Relaxed crystal structures

SrBr2·2H2O (C2/c), relaxed in r2SCAN+rVV10:
{"group": "C2/c", "cell": {"a": 11.871, "b": 6.534, "c": 6.961, "beta": 105.14}, "sites": [["Sr", "4e", 0, 0.2257, 0.25], ["O", "8f", 0.1053, 0.084, 0.9748], ["H", "8f", 0.1184, 0.1966, 0.889], ["H", "8f", 0.184, 0.0425, 0.047], ["Br", "8f", 0.1501, 0.4037, 0.6536]]}

Sr2HfSiO6 (Fm-3m), relaxed in r2SCAN+rVV10:
{"group": "Fm-3m", "cell": {"a": 7.72}, "sites": [["Sr", "8c", 0.25, 0.25, 0.25], ["Si", "4a", 0, 0, 0], ["Hf", "4b", 0.5, 0.5, 0.5], ["O", "24e", 0.2333, 0, 0]]}

Sr3Al2O5Cl2 (I4/mmm), relaxed in r2SCAN+rVV10:
{"group": "I4/mmm", "cell": {"a": 3.793, "c": 24.133}, "sites": [["Sr", "2b", 0, 0, 0.5], ["Sr", "4e", 0, 0, 0.3465], ["Al", "4e", 0, 0, 0.0737], ["O", "2a", 0, 0, 0], ["O", "8g", 0, 0.5, 0.0858], ["Cl", "4e", 0, 0, 0.2034]]}

Sr2ScAlO5 (Ima2), relaxed in r2SCAN+rVV10:
{"group": "Ima2", "cell": {"a": 14.728, "b": 5.884, "c": 5.652}, "sites": [["Sr", "8c", 0.115, 0.0165, 0.497], ["Sc", "4a", 0, 0, 0.001], ["Al", "4b", 0.25, 0.9273, 0.9824], ["O", "8c", 0.9863, 0.2523, 0.2493], ["O", "8c", 0.1474, 0.0711, 0.0133], ["O", "4b", 0.25, 0.7991, 0.6948]]}

SrYO2Cl (Cmcm), relaxed in r2SCAN+rVV10:
{"group": "Cmcm", "cell": {"a": 5.716, "b": 12.448, "c": 5.644}, "sites": [["Sr", "4c", 0, 0.4027, 0.25], ["Y", "4c", 0, 0.0734, 0.25], ["O", "8e", 0.2356, 0, 0], ["Cl", "4c", 0, 0.7483, 0.25]]}
